Relaxed surfaces of AlMo2Tc2Ti2 (R-3m)

Miller indices refer to the conventional cell with roughly a = 4.3 Å, c = 18.9 Å. A slab's termination, or an adsorbate's site, needn't be the most stable one. Unless it was free, the lattice is the bulk crystal's, which may come from another functional.

A (11-20) slab (5 Al, 10 Mo, 10 Tc and 10 Ti atoms), relaxed in r2SCAN:
35
Lattice="6.8686 0 0 -2.763 7.0213 0 0 0 23.4127" pbc="T T F"
Al 0 0 7.427
Mo 2.715 1 7.406
Tc 4.951 1.98 7.4
Ti 0.572 2.954 7.429
Ti 3.534 4.067 7.429
Tc -0.845 5.041 7.4
Mo 1.391 6.022 7.406
Ti 4.797 0.543 9.528
Tc 0.413 1.534 9.525
Mo 2.889 2.477 9.519
Mo 1.217 4.544 9.519
Tc 3.692 5.487 9.525
Ti -0.691 6.479 9.528
Al -1.381 3.511 9.56
Al 0 0 11.706
Mo 2.62 1.038 11.706
Tc 5.042 1.969 11.706
Ti 0.633 2.942 11.706
Ti 3.473 4.08 11.706
Tc -0.936 5.053 11.706
Mo 1.486 5.983 11.706
Ti 4.797 0.543 13.885
Tc 0.413 1.534 13.888
Mo 2.889 2.477 13.894
Al -1.381 3.511 13.852
Mo 1.217 4.544 13.894
Tc 3.692 5.487 13.888
Ti -0.691 6.479 13.885
Al 0 0 15.985
Mo 2.715 1 16.007
Tc 4.951 1.98 16.013
Ti 0.572 2.954 15.984
Ti 3.534 4.067 15.984
Tc -0.845 5.041 16.013
Mo 1.391 6.022 16.007

A (01-15) slab (4 Al, 8 Mo, 8 Tc and 8 Ti atoms), relaxed in r2SCAN:
28
Lattice="4.3563 0 0 2.1782 8.966 0 0 0 24.9986" pbc="T T F"
Tc 2.178 1.002 7.537
Mo 4.356 2.927 7.91
Ti 2.178 5.371 8.178
Al 4.356 7.432 8.537
Ti 4.356 0.439 8.781
Mo 2.178 2.722 9.22
Tc 4.356 4.884 9.431
Tc 2.178 7.104 9.991
Mo 2.178 0.368 10.485
Ti 4.356 2.631 10.886
Al 2.178 4.719 11.159
Ti 4.356 6.794 11.437
Mo 4.356 0.058 11.903
Tc 2.178 2.244 12.275
Tc 4.356 4.516 12.723
Mo 2.178 6.702 13.095
Ti 4.356 8.932 13.562
Al 4.356 2.042 13.84
Ti 2.178 4.13 14.113
Mo 4.356 6.392 14.514
Tc 2.178 8.622 15.007
Tc 2.178 1.876 15.568
Mo 4.356 4.038 15.778
Ti 2.178 6.321 16.217
Al 4.356 8.294 16.461
Ti 4.356 1.389 16.821
Mo 2.178 3.833 17.089
Tc 4.356 5.758 17.461

A (01-12) slab (8 Al, 16 Mo, 16 Tc and 16 Ti atoms), relaxed in r2SCAN:
56
Lattice="4.3563 0 0 0 13.7373 0 0 0 28.7427" pbc="T T F"
Al 0 0.113 7.566
Ti 2.178 11.873 7.954
Ti 2.178 5.006 8.055
Mo 0 2.698 8.508
Mo 0 9.505 8.505
Tc 2.178 0.499 8.836
Tc 2.178 7.324 8.994
Tc 0 5.083 9.328
Tc 0 11.893 9.259
Mo 2.178 2.937 9.84
Mo 2.178 9.777 9.785
Ti 0 0.74 10.347
Ti 0 7.562 10.329
Al 2.178 12.401 10.834
Al 2.178 5.509 10.921
Ti 0 3.497 11.421
Ti 0 10.329 11.399
Mo 2.178 1.25 11.899
Mo 2.178 8.111 11.908
Tc 0 12.798 12.343
Tc 0 5.913 12.409
Tc 2.178 10.528 12.817
Tc 2.178 3.662 12.86
Mo 0 8.361 13.335
Mo 0 1.491 13.355
Ti 2.178 6.122 13.847
Ti 2.178 13.004 13.797
Al 0 10.98 14.339
Al 0 4.1 14.403
Ti 2.178 2.076 14.946
Ti 2.178 8.958 14.895
Mo 0 6.719 15.408
Mo 0 13.589 15.387
Tc 2.178 4.552 15.925
Tc 2.178 11.418 15.883
Tc 0 9.167 16.334
Tc 0 2.282 16.4
Mo 2.178 0.092 16.844
Mo 2.178 6.969 16.835
Ti 0 4.751 17.344
Ti 0 11.583 17.322
Al 2.178 9.571 17.822
Al 2.178 2.679 17.909
Ti 0 0.603 18.396
Ti 0 7.518 18.413
Mo 2.178 12.143 18.903
Mo 2.178 5.303 18.957
Tc 0 9.997 19.414
Tc 0 3.187 19.483
Tc 2.178 7.756 19.749
Tc 2.178 0.843 19.907
Mo 0 5.575 20.237
Mo 0 12.382 20.234
Ti 2.178 10.074 20.687
Ti 2.178 3.207 20.789
Al 0 1.23 21.177

A (10-17) slab (5 Al, 10 Mo, 10 Tc and 10 Ti atoms), relaxed in r2SCAN:
35
Lattice="4.3563 0 0 -2.1782 10.8786 0 0 0 23.8071" pbc="T T F"
Ti 0 6.515 7.427
Tc 0 0.217 7.496
Mo 0 3.383 7.489
Al 0 9.551 7.487
Ti 2.178 1.642 7.646
Mo 2.178 4.782 7.595
Tc 2.178 7.974 7.561
Ti 2.178 9.589 9.548
Tc 2.178 3.292 9.635
Mo 2.178 6.426 9.626
Tc 2.178 0.135 9.733
Al 0 1.711 9.707
Mo 0 7.872 9.732
Ti 0 4.741 9.79
Ti 2.178 1.751 11.788
Mo 0 9.481 11.837
Al 2.178 4.773 11.904
Tc 0 6.361 11.856
Mo 0 0.065 11.97
Tc 0 3.185 11.951
Ti 2.178 7.794 12.019
Ti 0 4.805 14.017
Mo 0 1.674 14.075
Al 0 7.835 14.1
Tc 2.178 9.411 14.074
Mo 2.178 3.12 14.181
Tc 2.178 6.253 14.172
Ti 0 10.835 14.259
Tc 2.178 1.572 16.246
Mo 2.178 4.764 16.212
Ti 2.178 7.904 16.161
Mo 0 6.163 16.318
Tc 0 9.329 16.311
Al 2.178 10.873 16.32
Ti 0 3.031 16.38

A (10-14) slab (4 Al, 8 Mo, 8 Tc and 8 Ti atoms), relaxed in r2SCAN:
28
Lattice="4.3563 0 0 0 8.1336 0 0 0 26.0416" pbc="T T F"
Mo 0 4.667 7.631
Ti 2.178 6.392 7.815
Tc 0 7.752 8.238
Al 2.178 1.137 8.587
Tc 0 2.626 8.919
Ti 2.178 3.964 9.463
Mo 0 5.619 9.838
Mo 2.178 7.046 10.323
Ti 0 0.564 10.577
Tc 2.178 1.916 11.14
Al 0 3.439 11.542
Tc 2.178 4.996 11.894
Ti 0 6.322 12.508
Mo 2.178 8.019 12.759
Mo 0 1.248 13.283
Ti 2.178 2.945 13.534
Tc 0 4.271 14.148
Al 2.178 5.828 14.499
Tc 0 7.351 14.902
Ti 2.178 0.57 15.465
Mo 0 2.222 15.719
Mo 2.178 3.648 16.204
Ti 0 5.303 16.579
Tc 2.178 6.641 17.122
Al 0 8.13 17.455
Tc 2.178 1.515 17.804
Ti 0 2.875 18.226
Mo 2.178 4.601 18.411

A (02-27) slab (7 Al, 14 Mo, 14 Tc and 14 Ti atoms), relaxed in r2SCAN with the first 28 atoms held:
49
Lattice="4.3563 0 0 2.1782 15.521 0 0 0 25.5449" pbc="T T F"
Ti 4.356 2.366 10.343
Al 2.178 0.271 10.427
Mo 2.178 4.644 10.384
Tc 4.356 6.879 10.397
Tc 2.178 9.185 10.457
Mo 4.356 11.42 10.47
Ti 2.178 13.698 10.511
Ti 4.356 9.057 11.896
Mo 2.178 11.334 11.938
Tc 4.356 0.354 12.011
Mo 2.178 2.59 12.023
Al 2.178 6.962 11.981
Tc 4.356 13.57 11.95
Ti 4.356 4.867 12.065
Ti 2.178 0.226 13.45
Mo 4.356 2.504 13.491
Tc 2.178 4.739 13.504
Al 2.178 13.653 13.534
Tc 4.356 7.045 13.564
Mo 2.178 9.28 13.577
Ti 4.356 11.558 13.618
Ti 2.178 6.917 15.003
Mo 4.356 9.195 15.045
Mo 4.356 0.45 15.131
Al 4.356 4.822 15.088
Tc 2.178 11.43 15.057
Tc 4.356 13.735 15.118
Ti 2.178 2.727 15.172
Ti 2.178 0.431 7.506
Tc 4.356 11.486 7.499
Mo 2.178 13.614 7.521
Tc 4.356 0.178 8.754
Ti 2.178 11.199 8.784
Mo 4.356 13.498 8.832
Tc 2.178 2.467 8.98
Al 4.356 9.179 8.953
Mo 4.356 4.667 9.067
Ti 2.178 7.079 9.052
Mo 2.178 0.397 16.481
Ti 2.178 13.555 16.461
Mo 4.356 7.1 16.648
Al 4.356 11.441 16.56
Tc 4.356 2.594 16.667
Ti 2.178 9.427 16.7
Tc 2.178 4.965 16.753
Al 2.178 2.696 18.003
Ti 4.356 4.714 18.05
Mo 2.178 7.229 18.008
Tc 4.356 9.064 18.049

A (11-23) slab (10 Al, 20 Mo, 20 Tc and 20 Ti atoms), relaxed in r2SCAN:
70
Lattice="7.5454 0 0 -2.5151 13.5051 0 0 0 25.0087" pbc="T T F"
Al 4.935 13.415 7.557
Tc 2.514 12.482 7.834
Tc 3.76 5.843 7.889
Ti 1.416 5.378 8.02
Ti 0.028 12.022 8.026
Mo 6.256 4.018 8.341
Mo 4.99 10.743 8.341
Mo 3.871 3.491 8.509
Mo 2.585 10.182 8.542
Ti 1.268 2.277 8.873
Ti -0.014 8.99 8.904
Tc 6.287 1.714 9.016
Tc 5.054 8.423 9.086
Al 3.81 0.712 9.449
Al 2.53 7.5 9.522
Tc 0.025 6.584 9.735
Tc -1.234 13.318 9.694
Ti 5.032 5.831 9.986
Ti 3.737 12.538 9.981
Mo 2.54 4.833 10.322
Mo 1.253 11.555 10.324
Mo -0.004 4.067 10.531
Mo -1.268 10.786 10.577
Ti 5.036 3.043 10.898
Ti 3.782 9.768 10.921
Tc 2.508 2.317 11.115
Tc 1.243 9.057 11.174
Al 0.004 1.419 11.434
Al -1.252 8.168 11.507
Tc 5.061 0.508 11.781
Tc 3.8 7.243 11.838
Ti 1.263 6.584 12.038
Ti 0.012 13.328 12.013
Mo 6.301 5.484 12.384
Mo 5.035 12.246 12.373
Mo 3.759 4.782 12.625
Mo 2.51 11.524 12.636
Ti 1.252 3.682 12.97
Ti -0.012 10.443 12.995
Tc 6.261 3.023 13.171
Tc 4.999 9.758 13.228
Al 3.768 2.098 13.502
Al 2.512 8.847 13.575
Tc 1.272 1.208 13.834
Tc 0.007 7.948 13.894
Ti 6.279 0.498 14.087
Ti 5.025 7.223 14.111
Mo 1.268 12.985 14.432
Mo 2.519 6.198 14.478
Mo -0.025 5.432 14.686
Mo -1.253 12.216 14.685
Ti 5.028 4.435 15.023
Ti 3.808 11.233 15.028
Tc 2.49 3.681 15.274
Tc 1.234 10.453 15.315
Al -0.014 2.766 15.487
Al -1.295 9.553 15.56
Tc 5.006 1.842 15.923
Tc 3.774 8.552 15.992
Ti 2.529 1.276 16.105
Ti 1.247 7.989 16.136
Mo 7.476 0.084 16.467
Mo 6.19 6.775 16.5
Mo 3.804 6.248 16.668
Mo 2.555 13.028 16.667
Ti 1.099 4.887 16.989
Ti -0.028 11.748 16.983
Tc 6.3 4.423 17.119
Tc 5.032 11.289 17.175
Al 2.611 10.356 17.452
